Relaxed surfaces of LiCr4N5 (R-3m)

Miller indices refer to the conventional cell with roughly a = 2.9 Å, c = 36.0 Å. A slab's termination, or an adsorbate's site, needn't be the most stable one. Unless it was free, the lattice is the bulk crystal's, which may come from another functional.

A (1 0 -1 10) slab (24 Cr, 6 Li and 30 N atoms), relaxed in r2SCAN:
60
Lattice="2.9539 0 0 0 14.5242 0 0 0 24.9199" pbc="T T F"
Li 1.477 4.19 7.237
N 0 5.888 7.152
N 0 11.324 7.216
N 0 8.524 7.263
Cr 1.477 9.862 7.348
Cr 1.477 12.688 7.317
N 0 14.215 7.287
N 0 2.463 7.375
Cr 1.477 6.931 7.403
Cr 1.477 1.013 7.498
Cr 0 2.683 9.115
N 1.477 9.978 9.249
N 1.477 7.138 9.253
Cr 0 11.314 9.333
N 1.477 12.823 9.272
N 1.477 1.166 9.367
N 1.477 3.877 9.403
Li 0 5.549 9.362
Cr 0 8.397 9.351
Cr 0 14.173 9.398
N 0 8.702 11.277
Cr 1.477 4.114 11.356
Li 1.477 7.002 11.351
N 0 11.421 11.359
Cr 1.477 12.803 11.428
N 0 14.279 11.417
Cr 1.477 1.215 11.458
N 0 2.606 11.504
Cr 1.477 9.863 11.54
N 0 5.342 11.554
Cr 0 5.667 13.38
N 1.477 10.189 13.366
N 1.477 12.924 13.416
N 1.477 1.251 13.503
Cr 0 2.727 13.492
Cr 0 14.316 13.461
N 1.477 4.11 13.561
N 1.477 6.828 13.643
Li 0 8.529 13.569
Cr 0 11.416 13.564
Cr 1.477 1.358 15.522
N 0 11.654 15.517
N 0 2.707 15.647
Cr 1.477 4.217 15.586
Cr 1.477 7.133 15.57
Li 1.477 9.982 15.558
N 0 14.364 15.552
N 0 5.552 15.671
N 0 8.393 15.667
Cr 1.477 12.848 15.804
Cr 0 14.518 17.422
Cr 0 8.6 17.518
N 1.477 13.068 17.544
N 1.477 1.316 17.633
Cr 0 2.842 17.602
Cr 0 5.668 17.572
N 1.477 4.206 17.703
N 1.477 7.006 17.657
Li 0 11.342 17.682
N 1.477 9.642 17.769

A (10-17) slab (20 Cr, 5 Li and 25 N atoms, net moment 0.3 μB), relaxed in r2SCAN with the first 19 atoms held:
50
Lattice="2.9539 0 0 -1.477 13.1859 0 0 0 25.5672" pbc="T T F"
Cr 1.477 9.76 10.792
N 0 11.145 11.045
Cr 1.477 12.696 11.214
N 1.477 0.665 11.584
Li 0 2.316 11.702
N 1.477 3.967 11.82
Cr 0 5.122 12.19
N 1.477 6.673 12.359
Cr 0 8.058 12.612
N 1.477 9.488 12.843
Cr 0 10.918 13.073
N 1.477 12.303 13.326
Cr 1.477 0.669 13.495
N 0 1.823 13.865
Li 1.477 3.474 13.983
N 0 5.125 14.101
Cr 1.477 6.28 14.471
N 0 7.831 14.64
Cr 1.477 9.216 14.893
N 1.477 1.85 7.338
Li 0 0.487 7.394
Cr 0 2.925 7.76
N 1.477 4.441 7.839
Cr 0 5.768 8.143
N 1.477 7.205 8.245
Cr 0 8.554 8.575
N 1.477 9.994 8.741
Cr 0 11.376 9.164
N 1.477 12.681 9.21
Li 1.477 1.174 9.49
N 0 2.777 9.6
Cr 1.477 3.997 9.886
N 0 5.573 10.045
Cr 1.477 6.893 10.334
N 0 8.366 10.528
N 0 10.634 15.151
Cr 1.477 12.084 15.357
N 1.477 0.237 15.631
Cr 0 1.848 15.804
N 1.477 3.054 16.143
N 1.477 6.388 16.333
Li 0 4.661 16.36
Cr 0 7.587 16.591
N 1.477 9.016 16.941
Cr 0 10.412 17.107
N 1.477 11.787 17.427
Cr 1.477 0.02 17.492
N 0 1.281 17.838
Cr 1.477 2.879 18.024
N 0 3.766 18.396

A (10-14) slab (20 Cr, 5 Li and 25 N atoms), relaxed in r2SCAN:
50
Lattice="2.9539 0 0 0 12.2422 0 0 0 28.1739" pbc="T T F"
N 2.872 11.941 7.325
Cr 1.297 0.558 7.793
N 0.124 2.128 8.204
Cr 1.559 3.329 8.759
N 0.066 4.714 9.114
Li 2.909 11.027 9.325
N 1.43 0.109 9.619
Cr 1.521 5.971 9.683
Cr 2.94 1.29 10.148
N 0.036 7.348 10.133
N 1.494 2.785 10.577
Cr 1.498 8.587 10.796
Cr 0.028 4.007 11.1
N 0.016 9.885 11.064
Li 1.463 11.448 11.531
N 1.502 5.414 11.575
N 0 0.935 12.049
Cr 0.026 6.687 12.11
N 1.497 8.056 12.595
Cr 1.481 1.923 12.677
Cr 0.011 9.568 12.991
N 0.018 3.443 13.062
Cr 1.5 4.741 13.553
N 1.486 10.66 13.563
N 0.022 6.112 14.055
Li 0.003 12.233 14.054
N 1.486 1.565 14.545
Cr 1.5 7.483 14.557
N 0.018 8.782 15.047
Cr 0.011 2.655 15.118
Cr 1.481 10.302 15.431
N 1.496 4.168 15.515
Cr 0.025 5.537 16
N 0 11.289 16.06
N 1.502 6.81 16.535
Li 1.465 0.777 16.578
N 0.016 2.339 17.046
Cr 0.027 8.217 17.009
Cr 1.498 3.637 17.314
N 1.494 9.44 17.531
N 0.035 4.876 17.977
Cr 2.942 10.935 17.961
Cr 1.52 6.253 18.426
N 1.434 12.115 18.489
Li 2.914 1.196 18.786
N 0.063 7.511 18.995
Cr 1.555 8.896 19.349
N 0.119 10.097 19.905
Cr 1.309 11.665 20.316
N 2.878 0.28 20.785

A (1 0 -1 10) slab (16 Cr, 4 Li and 20 N atoms), relaxed in RPBE:
40
Lattice="2.9808 0 0 0 14.691 0 0 0 20.8756" pbc="T T F"
N 0 6.018 7.183
N 0 8.732 7.23
N 0 11.524 7.216
Li 1.49 4.264 7.287
N 0 14.393 7.33
N 0 2.481 7.422
Cr 1.49 7.06 7.424
Cr 1.49 10 7.385
Cr 1.49 12.855 7.404
Cr 1.49 1.025 7.584
Cr 0 2.751 9.178
N 1.49 7.319 9.292
N 1.49 10.178 9.254
Cr 0 11.5 9.293
Cr 0 8.602 9.372
N 1.49 13.024 9.351
Cr 0 14.393 9.43
N 1.49 1.184 9.474
N 1.49 3.915 9.49
Li 0 5.679 9.461
Li 1.49 7.07 11.414
N 0 8.835 11.385
N 0 11.562 11.401
Cr 1.49 13.046 11.446
Cr 1.49 4.147 11.504
N 0 14.416 11.523
Cr 1.49 1.25 11.578
N 0 2.572 11.621
N 0 5.431 11.584
Cr 1.49 9.999 11.699
Cr 0 11.724 13.292
Cr 0 2.748 13.489
Cr 0 5.689 13.453
N 1.49 10.267 13.454
N 1.49 13.046 13.544
Cr 0 14.586 13.47
N 1.49 4.018 13.645
Li 0 8.485 13.591
N 1.49 1.225 13.657
N 1.49 6.731 13.694

A (1 0 -1 10) slab with H added as an adsorbate (32 Cr, 1 H, 8 Li and 40 N atoms, net moment 1 μB), relaxed in RPBE with the first 40 atoms held:
81
Lattice="5.9615 0 0 0 14.691 0 0 0 20.8756" pbc="T T F"
N 0 6.018 5.933
N 2.981 6.018 5.933
Li 1.49 4.264 6.037
Li 4.471 4.264 6.037
N 0 8.732 5.98
N 2.981 8.732 5.98
N 0 11.524 5.966
N 2.981 11.524 5.966
Cr 1.49 10 6.135
Cr 4.471 10 6.135
N 0 14.393 6.08
N 2.981 14.393 6.08
N 0 2.481 6.172
N 2.981 2.481 6.172
Cr 1.49 7.06 6.174
Cr 4.471 7.06 6.174
Cr 1.49 12.855 6.154
Cr 4.471 12.855 6.154
Cr 1.49 1.025 6.334
Cr 4.471 1.025 6.334
Cr 0 2.751 7.928
Cr 2.981 2.751 7.928
N 1.49 7.319 8.042
N 4.471 7.319 8.042
N 1.49 10.178 8.004
N 4.471 10.178 8.004
Cr 0 11.5 8.043
Cr 2.981 11.5 8.043
Cr 0 8.602 8.122
Cr 2.981 8.602 8.122
N 1.49 13.024 8.101
N 4.471 13.024 8.101
N 1.49 1.184 8.224
N 4.471 1.184 8.224
N 1.49 3.915 8.24
N 4.471 3.915 8.24
Li 0 5.679 8.211
Li 2.981 5.679 8.211
Cr 0 14.393 8.18
Cr 2.981 14.393 8.18
Li 4.471 7.049 10.126
Li 1.49 7.05 10.144
N 3.002 8.836 10.115
N 5.94 8.836 10.115
Cr 4.471 4.143 10.244
N 2.997 11.607 10.161
N 5.945 11.607 10.161
Cr 1.49 13.035 10.211
Cr 4.471 13.04 10.212
Cr 1.49 1.251 10.341
Cr 4.471 1.259 10.323
Cr 1.49 4.145 10.25
N 0 5.433 10.32
N 2.981 5.433 10.32
Cr 1.49 9.974 10.301
N 0.009 14.449 10.263
N 2.972 14.449 10.263
N 2.983 2.588 10.362
N 5.959 2.588 10.362
Cr 4.471 10.033 10.431
Cr 3.008 11.785 12.078
Cr 5.935 11.785 12.078
Cr 2.983 2.766 12.229
Cr 5.96 2.766 12.229
Cr 0.008 5.688 12.18
Cr 2.972 5.688 12.18
Li 3.087 8.382 12.218
Li 5.855 8.382 12.218
N 4.471 10.317 12.212
N 1.49 10.385 12.249
Cr 0.003 14.611 12.206
Cr 2.978 14.611 12.206
N 1.49 13.115 12.303
N 4.471 13.126 12.292
N 1.49 1.268 12.411
N 4.471 1.26 12.399
N 1.49 4.049 12.387
N 4.471 4.029 12.393
N 4.471 6.743 12.411
N 1.49 6.765 12.413
H 1.49 9.777 13.079

A (1 0 -1 10) slab (32 Cr, 8 Li and 40 N atoms), relaxed in RPBE with the first 40 atoms held:
80
Lattice="5.9615 0 0 0 14.691 0 0 0 20.8756" pbc="T T F"
N 0 6.018 5.933
N 2.981 6.018 5.933
Li 1.49 4.264 6.037
Li 4.471 4.264 6.037
N 0 8.732 5.98
N 2.981 8.732 5.98
N 0 11.524 5.966
N 2.981 11.524 5.966
Cr 1.49 10 6.135
Cr 4.471 10 6.135
N 0 14.393 6.08
N 2.981 14.393 6.08
N 0 2.481 6.172
N 2.981 2.481 6.172
Cr 1.49 7.06 6.174
Cr 4.471 7.06 6.174
Cr 1.49 12.855 6.154
Cr 4.471 12.855 6.154
Cr 1.49 1.025 6.334
Cr 4.471 1.025 6.334
Cr 0 2.751 7.928
Cr 2.981 2.751 7.928
N 1.49 7.319 8.042
N 4.471 7.319 8.042
N 1.49 10.178 8.004
N 4.471 10.178 8.004
Cr 0 11.5 8.043
Cr 2.981 11.5 8.043
Cr 0 8.602 8.122
Cr 2.981 8.602 8.122
N 1.49 13.024 8.101
N 4.471 13.024 8.101
N 1.49 1.184 8.224
N 4.471 1.184 8.224
N 1.49 3.915 8.24
N 4.471 3.915 8.24
Li 0 5.679 8.211
Li 2.981 5.679 8.211
Cr 0 14.393 8.18
Cr 2.981 14.393 8.18
N 0 8.833 10.136
N 2.981 8.833 10.136
Li 1.49 7.079 10.168
Li 4.471 7.082 10.164
N 2.982 11.566 10.151
N 5.961 11.566 10.151
Cr 1.49 13.042 10.199
Cr 4.471 13.04 10.199
Cr 1.49 1.247 10.331
Cr 4.471 1.247 10.331
Cr 1.49 4.151 10.251
Cr 4.471 4.15 10.251
N 0 5.43 10.334
N 2.981 5.43 10.334
N 0 14.416 10.272
N 2.981 14.416 10.272
N 0 2.57 10.369
N 2.981 2.57 10.369
Cr 1.49 9.997 10.442
Cr 4.471 9.999 10.445
Cr 0.001 11.72 12.044
Cr 2.98 11.72 12.044
Cr 0 2.749 12.236
Cr 2.981 2.749 12.236
Cr 0.001 5.693 12.202
Cr 2.98 5.693 12.202
N 1.49 10.27 12.204
N 4.471 10.267 12.202
Cr 0 14.583 12.22
Cr 2.981 14.583 12.22
Li 0.001 8.503 12.338
Li 2.98 8.503 12.338
N 4.471 13.049 12.294
N 1.49 13.051 12.294
N 1.49 1.224 12.406
N 4.471 1.224 12.406
N 1.49 4.016 12.393
N 4.471 4.014 12.393
N 1.49 6.734 12.444
N 4.471 6.731 12.444

A (1 0 -1 10) slab with Cl added as an adsorbate (1 Cl, 32 Cr, 8 Li and 40 N atoms, net moment 0.3 μB), relaxed in RPBE with the first 40 atoms held:
81
Lattice="5.9615 0 0 0 14.691 0 0 0 20.8756" pbc="T T F"
N 0 6.018 5.933
N 2.981 6.018 5.933
Li 1.49 4.264 6.037
Li 4.471 4.264 6.037
N 0 8.732 5.98
N 2.981 8.732 5.98
N 0 11.524 5.966
N 2.981 11.524 5.966
Cr 1.49 10 6.135
Cr 4.471 10 6.135
N 0 14.393 6.08
N 2.981 14.393 6.08
N 0 2.481 6.172
N 2.981 2.481 6.172
Cr 1.49 7.06 6.174
Cr 4.471 7.06 6.174
Cr 1.49 12.855 6.154
Cr 4.471 12.855 6.154
Cr 1.49 1.025 6.334
Cr 4.471 1.025 6.334
Cr 0 2.751 7.928
Cr 2.981 2.751 7.928
N 1.49 7.319 8.042
N 4.471 7.319 8.042
N 1.49 10.178 8.004
N 4.471 10.178 8.004
Cr 0 11.5 8.043
Cr 2.981 11.5 8.043
Cr 0 8.602 8.122
Cr 2.981 8.602 8.122
N 1.49 13.024 8.101
N 4.471 13.024 8.101
N 1.49 1.184 8.224
N 4.471 1.184 8.224
N 1.49 3.915 8.24
N 4.471 3.915 8.24
Li 0 5.679 8.211
Li 2.981 5.679 8.211
Cr 0 14.393 8.18
Cr 2.981 14.393 8.18
N 0 8.842 10.132
N 2.981 8.825 10.145
Li 1.496 7.074 10.171
Li 4.465 7.074 10.171
N 0 11.561 10.161
N 2.981 11.554 10.162
Cr 1.478 13.06 10.208
Cr 4.483 13.06 10.208
Cr 1.486 4.136 10.251
Cr 4.475 4.136 10.251
N 0 5.437 10.339
N 2.981 5.399 10.35
N 0 14.446 10.264
N 2.981 14.417 10.279
Cr 1.475 1.216 10.354
Cr 4.486 1.216 10.354
N 0 2.568 10.396
N 2.981 2.576 10.373
Cr 1.491 10.001 10.465
Cr 4.47 10.001 10.465
Cr 2.981 11.711 12.044
Cr 0 11.738 12.054
Cr 2.981 2.761 12.227
Cr 2.981 5.528 12.223
Cr 0 5.775 12.189
N 1.488 10.25 12.209
N 4.473 10.25 12.209
Cr 2.981 14.576 12.237
Cr 0 2.736 12.269
Li 2.981 8.427 12.346
N 1.504 13.034 12.252
N 4.457 13.034 12.252
N 1.507 1.247 12.382
N 4.455 1.247 12.382
N 1.486 4.02 12.399
N 4.476 4.02 12.399
N 1.437 6.738 12.44
N 4.525 6.738 12.44
Li 0 8.506 12.387
Cr 0 14.579 12.523
Cl 0 14.424 14.797

A (1 0 -1 10) slab (32 Cr, 8 Li and 40 N atoms, net moment 0.3 μB), relaxed in RPBE with the first 40 atoms held:
80
Lattice="5.9615 0 0 0 14.691 0 0 0 20.8756" pbc="T T F"
N 0 6.018 5.933
N 2.981 6.018 5.933
Li 1.49 4.264 6.037
Li 4.471 4.264 6.037
N 0 8.732 5.98
N 2.981 8.732 5.98
N 0 11.524 5.966
N 2.981 11.524 5.966
Cr 1.49 10 6.135
Cr 4.471 10 6.135
N 0 14.393 6.08
N 2.981 14.393 6.08
N 0 2.481 6.172
N 2.981 2.481 6.172
Cr 1.49 7.06 6.174
Cr 4.471 7.06 6.174
Cr 1.49 12.855 6.154
Cr 4.471 12.855 6.154
Cr 1.49 1.025 6.334
Cr 4.471 1.025 6.334
Cr 0 2.751 7.928
Cr 2.981 2.751 7.928
N 1.49 7.319 8.042
N 4.471 7.319 8.042
N 1.49 10.178 8.004
N 4.471 10.178 8.004
Cr 0 11.5 8.043
Cr 2.981 11.5 8.043
Cr 0 8.602 8.122
Cr 2.981 8.602 8.122
N 1.49 13.024 8.101
N 4.471 13.024 8.101
N 1.49 1.184 8.224
N 4.471 1.184 8.224
N 1.49 3.915 8.24
N 4.471 3.915 8.24
Li 0 5.679 8.211
Li 2.981 5.679 8.211
Cr 0 14.393 8.18
Cr 2.981 14.393 8.18
N 0 8.845 10.128
N 2.981 8.827 10.143
N 0 11.568 10.15
Li 1.496 7.076 10.169
Li 4.465 7.076 10.169
N 2.981 11.564 10.151
Cr 1.491 13.048 10.196
Cr 4.471 13.048 10.196
Cr 1.49 1.251 10.329
Cr 4.471 1.251 10.329
Cr 1.486 4.143 10.251
Cr 4.476 4.143 10.251
N 0 5.444 10.335
N 2.981 5.405 10.347
N 0 14.419 10.273
N 2.981 14.417 10.272
N 0 2.571 10.379
N 2.981 2.576 10.372
Cr 1.491 10 10.449
Cr 4.47 10 10.449
Cr 0 11.73 12.039
Cr 2.981 11.723 12.046
Cr 2.981 2.763 12.241
Cr 2.981 5.538 12.22
Cr 0 5.779 12.187
N 1.49 10.275 12.204
N 4.471 10.275 12.204
Cr 0 14.586 12.222
Cr 2.981 14.586 12.219
Cr 0 2.745 12.253
Li 2.981 8.433 12.325
N 1.489 13.054 12.294
N 4.472 13.054 12.294
N 1.493 1.232 12.408
N 4.469 1.232 12.408
N 1.484 4.035 12.399
N 4.477 4.035 12.399
N 1.437 6.748 12.44
N 4.524 6.748 12.44
Li 0 8.516 12.359
